Relaxed structures from a DFT study of an ordered alloy with Ti on 1 of 16 Ge sites in Ge (Fd-3m); neutral Ge15Ti cell of symmetry F-43m, in tension along [111]

They can include metastable forms, forms that only their symmetry keeps from distorting, and reference structures, such as a clean host or a free molecule. Many lattices were held, and may come from another functional.

The crystal with its guest (Ge15Ti), relaxed in r2SCAN with the lattice free:
{"group": "F-43m", "cell": {"a": 11.435}, "sites": [["Ge", "4b", 0, 0, 0.5], ["Ge", "16e", 0.1249, 0.1249, 0.6249], ["Ge", "16e", 0.1267, 0.1267, 0.1267], ["Ge", "24g", 0.0005, 0.25, 0.25], ["Ti", "4a", 0, 0, 0]]}

The crystal with its guest (Ge15Ti), relaxed in r2SCAN with its tensile strain held at 1% and its other strains free:
{"group": "R3m", "cell": {"a": 8.068, "c": 20.003}, "sites": [["Ge", "3a", 0, 0, 0.3753], ["Ge", "3a", 0, 0, 0.4997], ["Ge", "3a", 0, 0, 0.8733], ["Ge", "9b", 0.0009, 0.5004, 0.4997], ["Ge", "9b", 0.0041, 0.502, 0.3761], ["Ge", "9b", 0.1668, 0.3336, 0.2084], ["Ge", "9b", 0.167, 0.334, 0.3332], ["Ti", "3a", 0, 0, 0.9992]]}

The crystal with its guest (Ge15Ti), relaxed in r2SCAN with its tensile strain held at 2.5% and its other strains free:
{"group": "R3m", "cell": {"a": 8.047, "c": 20.3}, "sites": [["Ge", "3a", 0, 0, 0.1266], ["Ge", "3a", 0, 0, 0.5007], ["Ge", "3a", 0, 0, 0.6245], ["Ge", "9b", 0.0004, 0.5002, 0.1247], ["Ge", "9b", 0.0008, 0.5004, 0.0004], ["Ge", "9b", 0.1672, 0.3345, 0.8339], ["Ge", "9b", 0.1681, 0.3362, 0.9564], ["Ti", "3a", 0, 0, 0.002]]}

The crystal with its guest (Ge15Ti), relaxed in r2SCAN with its tensile strain held at 5% and its other strains free:
{"group": "R3m", "cell": {"a": 8.006, "c": 20.795}, "sites": [["Ge", "3a", 0, 0, 0.3757], ["Ge", "3a", 0, 0, 0.4988], ["Ge", "3a", 0, 0, 0.8735], ["Ge", "9b", 0.001, 0.5005, 0.3781], ["Ge", "9b", 0.0018, 0.5009, 0.499], ["Ge", "9b", 0.1668, 0.3336, 0.2089], ["Ge", "9b", 0.1671, 0.3343, 0.3325], ["Ti", "3a", 0, 0, 0.9964]]}

The crystal with its guest (Ge15Ti), relaxed in r2SCAN with its tensile strain held at 7.5% and its other strains free:
{"group": "R3m", "cell": {"a": 7.968, "c": 21.291}, "sites": [["Ge", "3a", 0, 0, 0.1263], ["Ge", "3a", 0, 0, 0.5015], ["Ge", "3a", 0, 0, 0.624], ["Ge", "9b", 0.0002, 0.5001, 0.1243], ["Ge", "9b", 0.0008, 0.5004, 0.621], ["Ge", "9b", 0.001, 0.5005, 0.0012], ["Ge", "9b", 0.1679, 0.3357, 0.8346], ["Ti", "3a", 0, 0, 0.0049]]}

The crystal with its guest (Ge15Ti), relaxed in r2SCAN with its tensile strain held at 10% and its other strains free:
{"group": "R3m", "cell": {"a": 7.939, "c": 21.786}, "sites": [["Ge", "3a", 0, 0, 0.1263], ["Ge", "3a", 0, 0, 0.5014], ["Ge", "3a", 0, 0, 0.6236], ["Ge", "9b", 0.0009, 0.5004, 0.0012], ["Ge", "9b", 0.0025, 0.5013, 0.6202], ["Ge", "9b", 0.1668, 0.3335, 0.4577], ["Ge", "9b", 0.1681, 0.3363, 0.835], ["Ti", "3a", 0, 0, 0.0061]]}

The crystal with its guest (Ge15Ti), relaxed in r2SCAN with its tensile strain held at 12.5% and its other strains free:
{"group": "R3m", "cell": {"a": 7.91, "c": 22.281}, "sites": [["Ge", "3a", 0, 0, 0.3761], ["Ge", "3a", 0, 0, 0.498], ["Ge", "3a", 0, 0, 0.8739], ["Ge", "9b", 0.0003, 0.5001, 0.8755], ["Ge", "9b", 0.0034, 0.5017, 0.4981], ["Ge", "9b", 0.1672, 0.3344, 0.3323], ["Ge", "9b", 0.1689, 0.3379, 0.7138], ["Ti", "3a", 0, 0, 0.9929]]}

The crystal with its guest (Ge15Ti), relaxed in r2SCAN with its tensile strain held at 15% and its other strains free:
{"group": "R3m", "cell": {"a": 7.883, "c": 22.776}, "sites": [["Ge", "3a", 0, 0, 0.3763], ["Ge", "3a", 0, 0, 0.4978], ["Ge", "3a", 0, 0, 0.8742], ["Ge", "9b", 0.0005, 0.5002, 0.875], ["Ge", "9b", 0.004, 0.502, 0.4977], ["Ge", "9b", 0.1673, 0.3346, 0.3327], ["Ge", "9b", 0.17, 0.34, 0.7144], ["Ti", "3a", 0, 0, 0.9922]]}

The crystal with its guest (Ge15Ti), relaxed in r2SCAN with its tensile strain held at 22.5% and its other strains free:
{"group": "R3m", "cell": {"a": 7.802, "c": 24.261}, "sites": [["Ge", "3a", 0, 0, 0.3776], ["Ge", "3a", 0, 0, 0.4961], ["Ge", "3a", 0, 0, 0.8737], ["Ge", "9b", 0.002, 0.501, 0.8701], ["Ge", "9b", 0.0056, 0.5028, 0.4952], ["Ge", "9b", 0.1679, 0.3358, 0.3385], ["Ge", "9b", 0.1734, 0.3467, 0.7166], ["Ti", "3a", 0, 0, 0.9914]]}

The crystal with its guest (Ge15Ti), relaxed in r2SCAN with its tensile strain held at 17.5% and its other strains free:
{"group": "R3m", "cell": {"a": 7.846, "c": 23.271}, "sites": [["Ge", "3a", 0, 0, 0.1258], ["Ge", "3a", 0, 0, 0.5027], ["Ge", "3a", 0, 0, 0.6237], ["Ge", "9b", 0.0017, 0.5008, 0.9996], ["Ge", "9b", 0.0092, 0.5046, 0.6182], ["Ge", "9b", 0.1671, 0.3341, 0.459], ["Ge", "9b", 0.1687, 0.3375, 0.8363], ["Ti", "3a", 0, 0, 0.0084]]}

The crystal with its guest (Ge15Ti), relaxed in r2SCAN with its tensile strain held at 21.25% and its other strains free:
{"group": "R3m", "cell": {"a": 7.799, "c": 24.014}, "sites": [["Ge", "3a", 0, 0, 0.3766], ["Ge", "3a", 0, 0, 0.497], ["Ge", "3a", 0, 0, 0.8741], ["Ge", "9b", 0.0017, 0.5009, 0.8725], ["Ge", "9b", 0.0048, 0.5024, 0.4959], ["Ge", "9b", 0.1678, 0.3357, 0.336], ["Ge", "9b", 0.173, 0.346, 0.716], ["Ti", "3a", 0, 0, 0.9911]]}

The crystal with its guest (Ge15Ti), relaxed in r2SCAN with its tensile strain held at 20% and its other strains free:
{"group": "R3m", "cell": {"a": 7.81, "c": 23.766}, "sites": [["Ge", "3a", 0, 0, 0.1257], ["Ge", "3a", 0, 0, 0.5032], ["Ge", "3a", 0, 0, 0.6233], ["Ge", "9b", 0.0021, 0.5011, 0.998], ["Ge", "9b", 0.0115, 0.5058, 0.6175], ["Ge", "9b", 0.1673, 0.3346, 0.4602], ["Ge", "9b", 0.1689, 0.3379, 0.8372], ["Ti", "3a", 0, 0, 0.0087]]}

The crystal with its guest (Ge15Ti), relaxed in r2SCAN with its tensile strain held at 18.65% and its other strains free:
{"group": "R3m", "cell": {"a": 7.827, "c": 23.499}, "sites": [["Ge", "3a", 0, 0, 0.3763], ["Ge", "3a", 0, 0, 0.4969], ["Ge", "3a", 0, 0, 0.8742], ["Ge", "9b", 0.0009, 0.5004, 0.8739], ["Ge", "9b", 0.0043, 0.5021, 0.4967], ["Ge", "9b", 0.1677, 0.3354, 0.3343], ["Ge", "9b", 0.1719, 0.3437, 0.7155], ["Ti", "3a", 0, 0, 0.9914]]}

The crystal with its guest (Ge15Ti), relaxed in PBEsol with the lattice free:
{"group": "F-43m", "cell": {"a": 11.407}, "sites": [["Ge", "4b", 0, 0, 0.5], ["Ge", "16e", 0.1249, 0.1249, 0.3751], ["Ge", "16e", 0.1263, 0.1263, 0.8737], ["Ge", "24g", 0.0003, 0.25, 0.75], ["Ti", "4a", 0, 0, 0]]}

The crystal with its guest (Ge15Ti), relaxed in PBEsol with its tensile strain held at 1% and its other strains free:
{"group": "R3m", "cell": {"a": 8.048, "c": 19.956}, "sites": [["Ge", "3a", 0, 0, 0.1265], ["Ge", "3a", 0, 0, 0.5003], ["Ge", "3a", 0, 0, 0.6247], ["Ge", "9b", 0.0004, 0.5002, 0.1248], ["Ge", "9b", 0.0006, 0.5003, 0.0001], ["Ge", "9b", 0.1669, 0.3337, 0.8336], ["Ge", "9b", 0.1678, 0.3356, 0.9573], ["Ti", "3a", 0, 0, 0.0012]]}

The crystal with its guest (Ge15Ti), relaxed in PBEsol with its tensile strain held at 2.5% and its other strains free:
{"group": "R3m", "cell": {"a": 8.019, "c": 20.252}, "sites": [["Ge", "3a", 0, 0, 0.1266], ["Ge", "3a", 0, 0, 0.5008], ["Ge", "3a", 0, 0, 0.6245], ["Ge", "9b", 0.0004, 0.5002, 0.1244], ["Ge", "9b", 0.0008, 0.5004, 0.0004], ["Ge", "9b", 0.167, 0.334, 0.8339], ["Ge", "9b", 0.167, 0.3341, 0.9564], ["Ti", "3a", 0, 0, 0.0027]]}

The crystal with its guest (Ge15Ti), relaxed in PBEsol with its tensile strain held at 5% and its other strains free:
{"group": "R3m", "cell": {"a": 7.977, "c": 20.746}, "sites": [["Ge", "3a", 0, 0, 0.1265], ["Ge", "3a", 0, 0, 0.5015], ["Ge", "3a", 0, 0, 0.6242], ["Ge", "9b", 0.0004, 0.5002, 0.1241], ["Ge", "9b", 0.0012, 0.5006, 0.0009], ["Ge", "9b", 0.0016, 0.5008, 0.6218], ["Ge", "9b", 0.1673, 0.3346, 0.8343], ["Ti", "3a", 0, 0, 0.0045]]}

The crystal with its guest (Ge15Ti), relaxed in PBEsol with its tensile strain held at 7.5% and its other strains free:
{"group": "R3m", "cell": {"a": 7.935, "c": 21.24}, "sites": [["Ge", "3a", 0, 0, 0.3761], ["Ge", "3a", 0, 0, 0.498], ["Ge", "3a", 0, 0, 0.8737], ["Ge", "9b", 0.002, 0.501, 0.4986], ["Ge", "9b", 0.1668, 0.3336, 0.2094], ["Ge", "9b", 0.1674, 0.3349, 0.332], ["Ge", "9b", 0.1687, 0.3374, 0.7127], ["Ti", "3a", 0, 0, 0.9939]]}

The crystal with its guest (Ge15Ti), relaxed in PBEsol with its tensile strain held at 10% and its other strains free:
{"group": "R3m", "cell": {"a": 7.893, "c": 21.734}, "sites": [["Ge", "3a", 0, 0, 0.1261], ["Ge", "3a", 0, 0, 0.5027], ["Ge", "3a", 0, 0, 0.6238], ["Ge", "9b", 0.0002, 0.5001, 0.1237], ["Ge", "9b", 0.002, 0.501, 0.0015], ["Ge", "9b", 0.007, 0.5035, 0.6197], ["Ge", "9b", 0.1679, 0.3359, 0.8352], ["Ti", "3a", 0, 0, 0.0074]]}

The crystal with its guest (Ge15Ti), relaxed in PBEsol with its tensile strain held at 12.5% and its other strains free:
{"group": "R3m", "cell": {"a": 7.844, "c": 22.228}, "sites": [["Ge", "3a", 0, 0, 0.126], ["Ge", "3a", 0, 0, 0.5033], ["Ge", "3a", 0, 0, 0.6236], ["Ge", "9b", 0.0001, 0.5, 0.1235], ["Ge", "9b", 0.0025, 0.5013, 0.0014], ["Ge", "9b", 0.0104, 0.5052, 0.6188], ["Ge", "9b", 0.1681, 0.3362, 0.8358], ["Ti", "3a", 0, 0, 0.0088]]}

The crystal with its guest (Ge15Ti), relaxed in PBEsol with its tensile strain held at 15% and its other strains free:
{"group": "R3m", "cell": {"a": 7.801, "c": 22.722}, "sites": [["Ge", "3a", 0, 0, 0.1257], ["Ge", "3a", 0, 0, 0.5038], ["Ge", "3a", 0, 0, 0.6237], ["Ge", "9b", 0.0034, 0.5017, 0.0013], ["Ge", "9b", 0.0142, 0.5071, 0.618], ["Ge", "9b", 0.1668, 0.3335, 0.4569], ["Ge", "9b", 0.1683, 0.3365, 0.8362], ["Ti", "3a", 0, 0, 0.0098]]}

The crystal with its guest (Ge15Ti), relaxed in PBEsol with its tensile strain held at 17.5% and its other strains free:
{"group": "R3m", "cell": {"a": 7.749, "c": 23.216}, "sites": [["Ge", "3a", 0, 0, 0.1258], ["Ge", "3a", 0, 0, 0.5044], ["Ge", "3a", 0, 0, 0.624], ["Ge", "9b", 0.0047, 0.5023, 0.0008], ["Ge", "9b", 0.0189, 0.5094, 0.617], ["Ge", "9b", 0.1668, 0.3336, 0.4571], ["Ge", "9b", 0.1683, 0.3366, 0.8367], ["Ti", "3a", 0, 0, 0.011]]}

The crystal with its guest (Ge15Ti), relaxed in PBEsol with its tensile strain held at 20% and its other strains free:
{"group": "R3m", "cell": {"a": 7.67, "c": 23.71}, "sites": [["Ge", "3a", 0, 0, 0.1251], ["Ge", "3a", 0, 0, 0.5062], ["Ge", "3a", 0, 0, 0.6227], ["Ge", "9b", 0.0055, 0.5027, 0.0003], ["Ge", "9b", 0.0219, 0.5109, 0.6157], ["Ge", "9b", 0.167, 0.3341, 0.4575], ["Ge", "9b", 0.1686, 0.3373, 0.838], ["Ti", "3a", 0, 0, 0.0113]]}

The crystal with its guest (Ge15Ti), relaxed in PBEsol with its tensile strain held at 22.5% and its other strains free:
{"group": "R3m", "cell": {"a": 7.591, "c": 24.204}, "sites": [["Ge", "3a", 0, 0, 0.379], ["Ge", "3a", 0, 0, 0.4923], ["Ge", "3a", 0, 0, 0.8753], ["Ge", "9b", 0.0015, 0.5008, 0.8753], ["Ge", "9b", 0.0049, 0.5024, 0.4941], ["Ge", "9b", 0.1701, 0.3403, 0.3335], ["Ge", "9b", 0.1798, 0.3595, 0.7187], ["Ti", "3a", 0, 0, 0.9884]]}

The crystal with its guest (Ge15Ti), relaxed in PBEsol with its tensile strain held at 21.25% and its other strains free:
{"group": "R3m", "cell": {"a": 7.633, "c": 23.957}, "sites": [["Ge", "3a", 0, 0, 0.125], ["Ge", "3a", 0, 0, 0.507], ["Ge", "3a", 0, 0, 0.6219], ["Ge", "9b", 0.0062, 0.5031, 0], ["Ge", "9b", 0.0247, 0.5124, 0.6152], ["Ge", "9b", 0.1671, 0.3342, 0.4577], ["Ge", "9b", 0.1686, 0.3372, 0.8386], ["Ti", "3a", 0, 0, 0.0116]]}

The crystal with its guest (Ge15Ti), relaxed in PBEsol with its tensile strain held at 18.85% and its other strains free:
{"group": "R3m", "cell": {"a": 7.714, "c": 23.483}, "sites": [["Ge", "3a", 0, 0, 0.1256], ["Ge", "3a", 0, 0, 0.5049], ["Ge", "3a", 0, 0, 0.6233], ["Ge", "9b", 0.0047, 0.5024, 0.0006], ["Ge", "9b", 0.0205, 0.5103, 0.6164], ["Ge", "9b", 0.167, 0.334, 0.4574], ["Ge", "9b", 0.1683, 0.3367, 0.8373], ["Ti", "3a", 0, 0, 0.0112]]}

The crystal with its guest (Ge15Ti), relaxed in RPBE with the lattice free:
{"group": "F-43m", "cell": {"a": 11.695}, "sites": [["Ge", "4b", 0, 0, 0.5], ["Ge", "16e", 0.1249, 0.1249, 0.3751], ["Ge", "16e", 0.1262, 0.1262, 0.8738], ["Ge", "24g", 0.0006, 0.25, 0.75], ["Ti", "4a", 0, 0, 0]]}

The crystal with its guest (Ge15Ti), relaxed in RPBE with its tensile strain held at 1% and its other strains free:
{"group": "R3m", "cell": {"a": 8.252, "c": 20.459}, "sites": [["Ge", "3a", 0, 0, 0.1261], ["Ge", "3a", 0, 0, 0.5002], ["Ge", "3a", 0, 0, 0.6246], ["Ge", "9b", 0.0003, 0.5001, 0.1249], ["Ge", "9b", 0.0008, 0.5004, 0.0001], ["Ge", "9b", 0.1672, 0.3344, 0.8337], ["Ge", "9b", 0.1679, 0.3358, 0.9574], ["Ti", "3a", 0, 0, 0.0008]]}

The crystal with its guest (Ge15Ti), relaxed in RPBE with its tensile strain held at 2.5% and its other strains free:
{"group": "R3m", "cell": {"a": 8.217, "c": 20.763}, "sites": [["Ge", "3a", 0, 0, 0.1264], ["Ge", "3a", 0, 0, 0.5007], ["Ge", "3a", 0, 0, 0.6245], ["Ge", "9b", 0.0004, 0.5002, 0.1246], ["Ge", "9b", 0.001, 0.5005, 0.0003], ["Ge", "9b", 0.1671, 0.3342, 0.9565], ["Ge", "9b", 0.1672, 0.3345, 0.8339], ["Ti", "3a", 0, 0, 0.0024]]}

The crystal with its guest (Ge15Ti), relaxed in RPBE with its tensile strain held at 5% and its other strains free:
{"group": "R3m", "cell": {"a": 8.188, "c": 21.27}, "sites": [["Ge", "3a", 0, 0, 0.1263], ["Ge", "3a", 0, 0, 0.5012], ["Ge", "3a", 0, 0, 0.6242], ["Ge", "9b", 0.0003, 0.5002, 0.1244], ["Ge", "9b", 0.001, 0.5005, 0.6221], ["Ge", "9b", 0.0011, 0.5006, 0.0007], ["Ge", "9b", 0.1675, 0.335, 0.8343], ["Ti", "3a", 0, 0, 0.0039]]}

The crystal with its guest (Ge15Ti), relaxed in RPBE with its tensile strain held at 7.5% and its other strains free:
{"group": "R3m", "cell": {"a": 8.162, "c": 21.776}, "sites": [["Ge", "3a", 0, 0, 0.376], ["Ge", "3a", 0, 0, 0.4985], ["Ge", "3a", 0, 0, 0.874], ["Ge", "9b", 0.0024, 0.5012, 0.4988], ["Ge", "9b", 0.1667, 0.3335, 0.209], ["Ge", "9b", 0.1672, 0.3344, 0.3324], ["Ge", "9b", 0.168, 0.3359, 0.7121], ["Ti", "3a", 0, 0, 0.995]]}

The crystal with its guest (Ge15Ti), relaxed in RPBE with its tensile strain held at 10% and its other strains free:
{"group": "R3m", "cell": {"a": 8.124, "c": 22.283}, "sites": [["Ge", "3a", 0, 0, 0.3761], ["Ge", "3a", 0, 0, 0.4981], ["Ge", "3a", 0, 0, 0.8741], ["Ge", "9b", 0.003, 0.5015, 0.4984], ["Ge", "9b", 0.1667, 0.3333, 0.209], ["Ge", "9b", 0.1673, 0.3346, 0.3323], ["Ge", "9b", 0.169, 0.338, 0.7129], ["Ti", "3a", 0, 0, 0.9937]]}

The crystal with its guest (Ge15Ti), relaxed in RPBE with its tensile strain held at 12.5% and its other strains free:
{"group": "R3m", "cell": {"a": 8.092, "c": 22.789}, "sites": [["Ge", "3a", 0, 0, 0.1258], ["Ge", "3a", 0, 0, 0.5023], ["Ge", "3a", 0, 0, 0.6238], ["Ge", "9b", 0.0016, 0.5008, 0.0008], ["Ge", "9b", 0.0074, 0.5037, 0.6197], ["Ge", "9b", 0.1667, 0.3334, 0.4577], ["Ge", "9b", 0.1683, 0.3367, 0.8353], ["Ti", "3a", 0, 0, 0.0073]]}

The crystal with its guest (Ge15Ti), relaxed in RPBE with its tensile strain held at 15% and its other strains free:
{"group": "R3m", "cell": {"a": 8.058, "c": 23.295}, "sites": [["Ge", "3a", 0, 0, 0.1258], ["Ge", "3a", 0, 0, 0.5026], ["Ge", "3a", 0, 0, 0.6239], ["Ge", "9b", 0.0021, 0.5011, 0.0003], ["Ge", "9b", 0.0105, 0.5053, 0.6191], ["Ge", "9b", 0.1668, 0.3336, 0.458], ["Ge", "9b", 0.1685, 0.3371, 0.8357], ["Ti", "3a", 0, 0, 0.0083]]}

The crystal with its guest (Ge15Ti), relaxed in RPBE with its tensile strain held at 17.5% and its other strains free:
{"group": "R3m", "cell": {"a": 8.019, "c": 23.802}, "sites": [["Ge", "3a", 0, 0, 0.3758], ["Ge", "3a", 0, 0, 0.4971], ["Ge", "3a", 0, 0, 0.8743], ["Ge", "9b", 0.0006, 0.5003, 0.8749], ["Ge", "9b", 0.0037, 0.5019, 0.4971], ["Ge", "9b", 0.168, 0.336, 0.3338], ["Ge", "9b", 0.1733, 0.3466, 0.7148], ["Ti", "3a", 0, 0, 0.991]]}

The crystal with its guest (Ge15Ti), relaxed in RPBE with its tensile strain held at 22.5% and its other strains free:
{"group": "R3m", "cell": {"a": 8.007, "c": 24.815}, "sites": [["Ge", "3a", 0, 0, 0.3798], ["Ge", "3a", 0, 0, 0.4962], ["Ge", "3a", 0, 0, 0.8729], ["Ge", "9b", 0.0032, 0.5016, 0.868], ["Ge", "9b", 0.0055, 0.5028, 0.4942], ["Ge", "9b", 0.1676, 0.3351, 0.3417], ["Ge", "9b", 0.1757, 0.3514, 0.7163], ["Ti", "3a", 0, 0, 0.9908]]}

The crystal with its guest (Ge15Ti), relaxed in RPBE with its tensile strain held at 21.25% and its other strains free:
{"group": "R3m", "cell": {"a": 7.985, "c": 24.561}, "sites": [["Ge", "3a", 0, 0, 0.3765], ["Ge", "3a", 0, 0, 0.4968], ["Ge", "3a", 0, 0, 0.8743], ["Ge", "9b", 0.0019, 0.501, 0.8723], ["Ge", "9b", 0.0046, 0.5023, 0.4956], ["Ge", "9b", 0.1682, 0.3364, 0.3369], ["Ge", "9b", 0.1746, 0.3492, 0.7157], ["Ti", "3a", 0, 0, 0.9909]]}

The crystal with its guest (Ge15Ti), relaxed in RPBE with its tensile strain held at 20% and its other strains free:
{"group": "R3m", "cell": {"a": 7.991, "c": 24.308}, "sites": [["Ge", "3a", 0, 0, 0.1256], ["Ge", "3a", 0, 0, 0.5033], ["Ge", "3a", 0, 0, 0.6237], ["Ge", "9b", 0.0029, 0.5014, 0.9978], ["Ge", "9b", 0.0151, 0.5076, 0.6178], ["Ge", "9b", 0.1673, 0.3346, 0.4601], ["Ge", "9b", 0.1688, 0.3377, 0.837], ["Ti", "3a", 0, 0, 0.0091]]}

The crystal with its guest (Ge15Ti), relaxed in RPBE with its tensile strain held at 19.08% and its other strains free:
{"group": "R3m", "cell": {"a": 8.001, "c": 24.122}, "sites": [["Ge", "3a", 0, 0, 0.1256], ["Ge", "3a", 0, 0, 0.5031], ["Ge", "3a", 0, 0, 0.6239], ["Ge", "9b", 0.0027, 0.5014, 0.9986], ["Ge", "9b", 0.0141, 0.5071, 0.6181], ["Ge", "9b", 0.1672, 0.3343, 0.4594], ["Ge", "9b", 0.1687, 0.3375, 0.8367], ["Ti", "3a", 0, 0, 0.009]]}
